Relaxed structures from a DFT study of these cases:
- HfCl4 adsorbed on a full inhibitor layer of acetylacetone (enol) (bound by Hacac → C5H7O2* + H*; 2.6 per nm²) on bare C54-TiSi2(001)
- the reaction HfCl4 → HfCl3* + Cl* at a full inhibitor layer of acetylacetone (enol) (bound by Hacac → C5H7O2* + H*; 2.6 per nm²) on bare C54-TiSi2(001)
- HfCl4 adsorbed on a full inhibitor layer of acetylacetone (enol) (bound by Hacac → C5H7O2* + H*; 2.6 per nm²), less one molecule per cell, on bare C54-TiSi2(001)
- the reaction HfCl4 → HfCl3* + Cl* at a full inhibitor layer of acetylacetone (enol) (bound by Hacac → C5H7O2* + H*; 2.6 per nm²), less one molecule per cell, on bare C54-TiSi2(001)

They can include metastable forms and reference structures, such as a clean host or a free molecule. Learned potentials proposed many of the starting structures, and made any amorphous part.

A slab (C15H24O6Si64Ti32), relaxed in r2SCAN+rVV10 with the first 48 atoms held:
141
Lattice="12.5473 0 0 -1.763 12.492 0 0 0 25" pbc="T T F"
Si 4.962 0.254 6
Ti 2.242 0.781 6
Si 12.07 1.307 6
Si 9.447 1.816 6
Ti 6.727 2.342 6
Si 4.008 2.869 6
Si 1.384 3.377 6
Ti 11.212 3.904 6
Si 8.493 4.43 6
Si 5.869 4.939 6
Ti 3.15 5.465 6
Si 0.43 5.992 6
Si 10.354 6.5 6
Ti 7.634 7.027 6
Si 4.915 7.553 6
Si 2.292 8.062 6
Ti -0.428 8.588 6
Si 9.4 9.115 6
Si 6.776 9.623 6
Ti 4.057 10.15 6
Si 1.338 10.676 6
Si -1.286 11.184 6
Ti 8.542 11.711 6
Si 5.822 12.238 6
Ti 0 0 8.127
Si 9.828 0.527 8.127
Si 7.204 1.035 8.127
Ti 4.485 1.562 8.127
Si 1.765 2.088 8.127
Si 11.689 2.596 8.127
Ti 8.97 3.123 8.127
Si 6.25 3.65 8.127
Si 3.627 4.158 8.127
Ti 0.907 4.684 8.127
Si 10.735 5.211 8.127
Si 8.112 5.719 8.127
Ti 5.392 6.246 8.127
Si 2.673 6.773 8.127
Si 0.049 7.281 8.127
Ti 9.877 7.808 8.127
Si 7.158 8.334 8.127
Si 4.534 8.842 8.127
Ti 1.815 9.369 8.127
Si -0.905 9.896 8.127
Si 9.019 10.404 8.127
Ti 6.299 10.931 8.127
Si 3.58 11.457 8.127
Si 0.956 11.965 8.127
Si 3.615 0.452 10.239
Si 5.369 2.665 10.234
Si 0.023 3.602 10.239
Si 1.781 5.808 10.221
Ti 3.598 7.813 10.24
Si 10.782 8.902 10.208
Si 5.393 9.826 10.218
Si 0.941 1.039 10.278
Si 8.066 2.094 10.284
Ti 2.703 3.142 10.32
Si 9.878 4.159 10.286
Ti 7.178 4.698 10.3
Ti 11.643 6.253 10.303
Si 8.927 6.796 10.344
Si 6.335 7.283 10.261
Si 0.878 8.353 10.294
Ti 8.084 9.369 10.264
Si 2.743 10.365 10.322
Ti 0.018 10.94 10.309
Si 9.843 11.46 10.285
Si 7.245 11.934 10.32
Ti 4.529 12.475 10.344
Ti 10.763 1.534 10.365
Si 4.446 5.268 10.354
Si 2.266 4.709 12.247
Si 11.156 7.76 12.22
Si 5.742 1.514 12.261
Si 3.203 1.599 12.259
Si -0.319 4.781 12.256
Si 5.097 10.938 12.274
Si 10.295 2.979 12.368
Si 7.697 3.319 12.357
Ti 5.864 8.539 12.404
Si 3.142 9.06 12.433
Ti 10.388 10.172 12.435
Si -0.545 12.334 12.366
Ti 8.37 0.757 12.518
Ti 0.61 2.423 12.51
Ti 9.523 5.493 12.527
Si 6.665 5.97 12.458
Si 4.015 6.678 12.485
Ti 1.233 7.049 12.537
Si 8.571 8.186 12.488
Si 0.451 9.653 12.484
Si 7.704 10.643 12.461
Ti 2.384 11.719 12.522
Si 11.191 0.207 12.625
Ti 4.88 3.886 12.556
H 6.158 5.026 13.645
H -0.598 10.12 13.697
H 11.023 0.63 14.076
O 7.711 0.55 14.342
O 3.982 3.68 14.323
O 10.156 5.83 14.337
O 0.497 6.864 14.341
O 3.04 12.001 14.34
O 1.163 2.688 14.354
C 4.886 0.053 15.494
C 7.327 0.837 15.527
C 1.253 3.158 15.541
C 3.68 3.929 15.536
C 10.298 6.198 15.555
C 0.183 6.995 15.57
H 2.902 0.738 15.722
H 11.777 3.705 15.823
H 8.719 2.396 15.883
H 5.11 5.452 15.921
C 6.042 0.626 16.049
H 8.302 6.762 15.986
C 2.414 3.703 16.106
C 11.475 6.697 16.128
H 1.598 8.5 16.061
C 3.6 0.089 16.263
H 12.158 2.071 16.342
C -0.016 3.099 16.335
H 8.648 5.069 16.292
H 1.39 11.584 16.277
H 9.247 0.82 16.438
C 8.378 1.482 16.381
H 5.638 3.835 16.352
C 4.779 4.513 16.374
C 9.057 6.079 16.39
H 2.146 6.862 16.363
C 1.28 7.526 16.444
H 5.914 0.98 17.064
H 2.317 4.004 17.141
H 11.397 6.912 17.186
H 3.719 0.462 17.278
H 8.029 1.715 17.385
H 0.103 3.461 17.354
H 4.477 4.689 17.405
H 9.227 6.309 17.439
H 0.985 7.62 17.487

A slab (C15H24O6Si64Ti32), relaxed in r2SCAN+rVV10 with the first 48 atoms held:
141
Lattice="12.5473 0 0 -1.763 12.492 0 0 0 25" pbc="T T F"
Si 4.962 0.254 6
Ti 2.242 0.781 6
Si 12.07 1.307 6
Si 9.447 1.816 6
Ti 6.727 2.342 6
Si 4.008 2.869 6
Si 1.384 3.377 6
Ti 11.212 3.904 6
Si 8.493 4.43 6
Si 5.869 4.939 6
Ti 3.15 5.465 6
Si 0.43 5.992 6
Si 10.354 6.5 6
Ti 7.634 7.027 6
Si 4.915 7.553 6
Si 2.292 8.062 6
Ti -0.428 8.588 6
Si 9.4 9.115 6
Si 6.776 9.623 6
Ti 4.057 10.15 6
Si 1.338 10.676 6
Si -1.286 11.184 6
Ti 8.542 11.711 6
Si 5.822 12.238 6
Ti 0 0 8.127
Si 9.828 0.527 8.127
Si 7.204 1.035 8.127
Ti 4.485 1.562 8.127
Si 1.765 2.088 8.127
Si 11.689 2.596 8.127
Ti 8.97 3.123 8.127
Si 6.25 3.65 8.127
Si 3.627 4.158 8.127
Ti 0.907 4.684 8.127
Si 10.735 5.211 8.127
Si 8.112 5.719 8.127
Ti 5.392 6.246 8.127
Si 2.673 6.773 8.127
Si 0.049 7.281 8.127
Ti 9.877 7.808 8.127
Si 7.158 8.334 8.127
Si 4.534 8.842 8.127
Ti 1.815 9.369 8.127
Si -0.905 9.896 8.127
Si 9.019 10.404 8.127
Ti 6.299 10.931 8.127
Si 3.58 11.457 8.127
Si 0.956 11.965 8.127
Si 3.608 0.443 10.238
Si 5.363 2.655 10.234
Si 0.026 3.601 10.238
Si 1.791 5.798 10.217
Ti 3.626 7.794 10.233
Si 10.794 8.9 10.217
Si 5.395 9.844 10.211
Si 0.933 1.024 10.279
Si 8.059 2.102 10.286
Ti 2.698 3.121 10.318
Si 9.878 4.15 10.286
Ti 7.173 4.712 10.347
Si 4.448 5.243 10.332
Ti 11.653 6.264 10.332
Si 8.945 6.777 10.309
Si 6.336 7.274 10.273
Si 0.894 8.335 10.293
Ti 8.098 9.372 10.281
Si 2.761 10.348 10.33
Ti 0.018 10.938 10.293
Si 9.852 11.474 10.266
Si 7.222 11.962 10.3
Ti 4.523 12.472 10.326
Ti 10.76 1.534 10.354
Si 5.713 1.477 12.249
Si 2.238 4.687 12.238
Si 3.17 1.565 12.263
Si -0.317 4.773 12.258
Si 11.078 7.781 12.278
Si 5.042 10.945 12.264
Si 10.279 2.955 12.361
Si 7.664 3.301 12.359
Si 4.085 6.583 12.446
Si 8.515 8.019 12.429
Ti 5.861 8.576 12.381
Si 3.131 8.964 12.427
Si 0.511 9.675 12.45
Ti 10.28 10.158 12.367
Si 7.623 10.731 12.411
Si -0.615 12.288 12.364
Ti 8.356 0.768 12.514
Ti 0.601 2.41 12.503
Ti 4.782 3.824 12.52
Ti 9.579 5.477 12.527
Ti 1.281 7.036 12.528
Ti 2.329 11.688 12.546
Si 11.133 0.183 12.623
Si 6.74 6.044 12.578
H 0.988 10.578 13.677
H 6.872 5.603 14.029
H 11.005 0.612 14.076
O 1.202 2.684 14.347
O 0.511 6.858 14.321
O 3.174 12.046 14.328
O 7.755 0.568 14.359
O 4.104 3.731 14.352
O 10.17 5.819 14.363
C 4.94 0.154 15.451
H 2.968 0.902 15.53
C 7.36 0.941 15.516
C 1.264 3.267 15.484
C 3.713 4.026 15.532
C 10.3 6.28 15.55
C 0.184 7.086 15.533
H 11.79 3.866 15.637
H 8.616 2.619 15.771
H 5.169 5.521 15.925
H 8.265 6.754 15.894
H 1.686 8.544 15.876
C 6.074 0.749 16.036
C 2.415 3.846 16.041
C 3.614 0.258 16.139
C 11.467 6.838 16.093
C -0.031 3.306 16.237
H 1.373 11.767 16.162
C 8.382 1.694 16.313
H 12.126 2.29 16.336
H 9.308 1.116 16.352
C 4.772 4.624 16.41
C 9.063 6.198 16.394
C 1.275 7.666 16.382
H 5.605 3.918 16.49
H 8.726 5.159 16.453
H 2.09 6.938 16.453
H 5.913 1.164 17.022
H 2.278 4.221 17.047
H 3.682 0.671 17.143
H 11.377 7.131 17.131
H 0.057 3.771 17.217
H 8.047 1.934 17.32
H 4.409 4.871 17.406
H 9.21 6.593 17.398
H 0.939 7.932 17.383

A slab (C15Cl4H24HfO6Si64Ti32), relaxed in r2SCAN+rVV10 with the first 48 atoms held:
146
Lattice="12.5473 0 0 -1.763 12.492 0 0 0 25" pbc="T T F"
Si 4.962 0.254 6
Ti 2.242 0.781 6
Si 12.07 1.307 6
Si 9.447 1.816 6
Ti 6.727 2.342 6
Si 4.008 2.869 6
Si 1.384 3.377 6
Ti 11.212 3.904 6
Si 8.493 4.43 6
Si 5.869 4.939 6
Ti 3.15 5.465 6
Si 0.43 5.992 6
Si 10.354 6.5 6
Ti 7.634 7.027 6
Si 4.915 7.553 6
Si 2.292 8.062 6
Ti -0.428 8.588 6
Si 9.4 9.115 6
Si 6.776 9.623 6
Ti 4.057 10.15 6
Si 1.338 10.676 6
Si -1.286 11.184 6
Ti 8.542 11.711 6
Si 5.822 12.238 6
Ti 0 0 8.127
Si 9.828 0.527 8.127
Si 7.204 1.035 8.127
Ti 4.485 1.562 8.127
Si 1.765 2.088 8.127
Si 11.689 2.596 8.127
Ti 8.97 3.123 8.127
Si 6.25 3.65 8.127
Si 3.627 4.158 8.127
Ti 0.907 4.684 8.127
Si 10.735 5.211 8.127
Si 8.112 5.719 8.127
Ti 5.392 6.246 8.127
Si 2.673 6.773 8.127
Si 0.049 7.281 8.127
Ti 9.877 7.808 8.127
Si 7.158 8.334 8.127
Si 4.534 8.842 8.127
Ti 1.815 9.369 8.127
Si -0.905 9.896 8.127
Si 9.019 10.404 8.127
Ti 6.299 10.931 8.127
Si 3.58 11.457 8.127
Si 0.956 11.965 8.127
Si 3.587 0.467 10.239
Si 5.375 2.663 10.234
Si 0.015 3.595 10.236
Si 1.792 5.79 10.213
Ti 3.607 7.801 10.201
Si 10.746 8.939 10.229
Si 0.905 1.047 10.269
Ti 10.75 1.55 10.295
Si 8.055 2.09 10.312
Ti 2.69 3.141 10.302
Si 9.882 4.169 10.294
Ti 7.182 4.691 10.287
Si 4.459 5.246 10.331
Ti 11.654 6.26 10.31
Si 8.948 6.767 10.296
Si 6.335 7.279 10.288
Si 0.892 8.324 10.259
Ti 8.082 9.375 10.291
Si 5.397 9.846 10.296
Si 2.763 10.348 10.317
Ti 0.022 10.934 10.309
Si 9.842 11.477 10.286
Ti 4.506 12.479 10.345
Si 7.237 11.937 10.386
Si 3.247 1.663 12.238
Si 2.235 4.672 12.236
Si -0.316 4.779 12.249
Si 11.22 7.817 12.24
Si 5.817 1.548 12.273
Si -0.496 12.379 12.332
Si 10.357 2.951 12.361
Si 7.784 3.382 12.372
Si 4.023 6.6 12.397
Si 8.664 8.019 12.358
Si 3.148 8.976 12.401
Si 0.653 9.623 12.408
Si 4.99 10.987 12.371
Si 11.164 0.248 12.477
Ti 0.556 2.385 12.51
Si 6.714 5.931 12.465
Ti 1.289 7.044 12.52
Ti 5.885 8.519 12.53
Si 7.683 10.651 12.526
Ti 8.484 0.798 12.58
Ti 4.856 3.906 12.564
Ti 9.569 5.537 12.553
Ti 10.362 10.205 12.579
Ti 2.273 11.743 12.551
H 1.095 10.577 13.627
H 10.195 0.713 13.684
H 6.198 5.019 13.671
O 1.131 2.698 14.35
O 3.909 3.767 14.328
O 0.577 6.846 14.335
O 2.973 12.351 14.323
O 10.257 5.818 14.366
O 7.539 0.507 14.627
Cl 10.868 10.222 14.805
Hf 6.138 10.908 14.806
Cl 6.117 8.369 14.95
H 8.38 2.979 15.25
C 4.643 0.546 15.383
H 2.538 0.801 15.369
C 3.513 4.232 15.45
C 7.025 1.367 15.494
C 1.146 3.296 15.482
C 10.353 6.363 15.526
C 0.24 7.132 15.532
H 11.632 3.72 15.643
H 4.572 6.059 15.619
H 8.474 7.262 15.812
C 5.706 1.345 15.885
H 1.451 8.824 15.903
C 2.243 3.99 16.006
C 3.325 0.528 16.08
C 7.997 2.343 16.057
C 11.522 6.888 16.088
C -0.14 3.232 16.244
H 5.468 4.663 16.177
C 4.475 5.12 16.176
H 8.496 5.545 16.186
Cl 8.021 11.333 16.167
C 9.069 6.47 16.283
H 2.236 7.301 16.253
C 1.286 7.833 16.34
H 12.107 2.187 16.359
H 1.359 11.991 16.393
H 8.854 1.798 16.465
Cl 4.402 10.636 16.462
H 5.442 2.013 16.694
H 7.55 2.968 16.828
H 3.291 1.187 16.944
H 2.075 4.441 16.975
H 11.399 7.264 17.095
H -0.082 3.715 17.217
H 4.162 5.344 17.194
H 9.212 6.725 17.331
H 1.012 7.949 17.386

A slab (C15Cl4H24HfO6Si64Ti32), relaxed in r2SCAN+rVV10 with the first 48 atoms held:
146
Lattice="12.5473 0 0 -1.763 12.492 0 0 0 25" pbc="T T F"
Si 4.962 0.254 6
Ti 2.242 0.781 6
Si 12.07 1.307 6
Si 9.447 1.816 6
Ti 6.727 2.342 6
Si 4.008 2.869 6
Si 1.384 3.377 6
Ti 11.212 3.904 6
Si 8.493 4.43 6
Si 5.869 4.939 6
Ti 3.15 5.465 6
Si 0.43 5.992 6
Si 10.354 6.5 6
Ti 7.634 7.027 6
Si 4.915 7.553 6
Si 2.292 8.062 6
Ti -0.428 8.588 6
Si 9.4 9.115 6
Si 6.776 9.623 6
Ti 4.057 10.15 6
Si 1.338 10.676 6
Si -1.286 11.184 6
Ti 8.542 11.711 6
Si 5.822 12.238 6
Ti 0 0 8.127
Si 9.828 0.527 8.127
Si 7.204 1.035 8.127
Ti 4.485 1.562 8.127
Si 1.765 2.088 8.127
Si 11.689 2.596 8.127
Ti 8.97 3.123 8.127
Si 6.25 3.65 8.127
Si 3.627 4.158 8.127
Ti 0.907 4.684 8.127
Si 10.735 5.211 8.127
Si 8.112 5.719 8.127
Ti 5.392 6.246 8.127
Si 2.673 6.773 8.127
Si 0.049 7.281 8.127
Ti 9.877 7.808 8.127
Si 7.158 8.334 8.127
Si 4.534 8.842 8.127
Ti 1.815 9.369 8.127
Si -0.905 9.896 8.127
Si 9.019 10.404 8.127
Ti 6.299 10.931 8.127
Si 3.58 11.457 8.127
Si 0.956 11.965 8.127
Si 3.587 0.466 10.239
Si 5.376 2.661 10.235
Si 0.015 3.595 10.236
Si 1.791 5.79 10.213
Ti 3.608 7.8 10.201
Si 10.746 8.94 10.229
Si 0.905 1.047 10.268
Ti 10.75 1.55 10.296
Si 8.056 2.088 10.312
Ti 2.69 3.141 10.301
Si 9.881 4.168 10.294
Ti 7.182 4.691 10.289
Si 4.46 5.245 10.333
Ti 11.653 6.26 10.31
Si 8.948 6.768 10.296
Si 6.335 7.28 10.288
Si 0.893 8.325 10.259
Ti 8.082 9.375 10.29
Si 5.397 9.846 10.296
Si 2.764 10.348 10.317
Ti 0.022 10.934 10.309
Si 9.841 11.477 10.286
Ti 4.507 12.479 10.345
Si 7.238 11.936 10.387
Si 3.245 1.662 12.238
Si 2.234 4.671 12.236
Si -0.318 4.78 12.248
Si 11.218 7.817 12.24
Si 5.812 1.543 12.273
Si -0.494 12.38 12.332
Si 10.354 2.952 12.361
Si 7.775 3.376 12.372
Si 4.024 6.6 12.398
Si 8.66 8.02 12.359
Si 3.147 8.976 12.4
Si 0.65 9.623 12.408
Si 4.995 10.989 12.369
Si 11.166 0.25 12.478
Ti 0.554 2.385 12.51
Si 6.709 5.933 12.465
Ti 1.288 7.044 12.519
Ti 5.884 8.519 12.53
Si 7.685 10.646 12.527
Ti 2.271 11.741 12.549
Ti 8.482 0.797 12.583
Ti 4.854 3.9 12.565
Ti 9.569 5.536 12.552
Ti 10.364 10.205 12.58
H 1.095 10.578 13.626
H 10.196 0.71 13.684
H 6.199 5.021 13.673
O 1.126 2.698 14.35
O 3.905 3.763 14.331
O 0.571 6.849 14.332
O 2.983 12.352 14.317
O 10.247 5.818 14.367
O 7.542 0.508 14.619
Cl 10.871 10.217 14.807
Hf 6.142 10.904 14.804
Cl 6.12 8.368 14.952
H 8.396 2.968 15.265
C 4.651 0.541 15.381
H 2.567 0.908 15.374
C 7.032 1.362 15.496
C 1.139 3.298 15.481
C 3.509 4.227 15.452
C 10.353 6.342 15.534
C 0.237 7.125 15.532
H 11.619 3.704 15.63
H 4.577 6.049 15.627
C 5.714 1.337 15.888
H 8.455 7.194 15.858
H 1.45 8.815 15.909
C 2.237 3.991 16.006
C 3.327 0.532 16.066
C 8.008 2.328 16.067
C 11.523 6.87 16.093
C -0.148 3.236 16.241
H 5.464 4.647 16.185
C 4.473 5.109 16.182
H 8.529 5.475 16.219
Cl 8.023 11.331 16.166
C 9.078 6.415 16.313
H 2.233 7.288 16.251
C 1.284 7.822 16.342
H 1.298 11.987 16.286
H 12.11 2.189 16.372
H 8.862 1.776 16.472
Cl 4.403 10.633 16.458
H 5.451 1.997 16.704
H 7.562 2.949 16.842
H 3.317 1.12 16.981
H 2.068 4.442 16.975
H 11.406 7.229 17.106
H -0.098 3.735 17.206
H 4.16 5.333 17.199
H 9.234 6.664 17.36
H 1.012 7.932 17.389
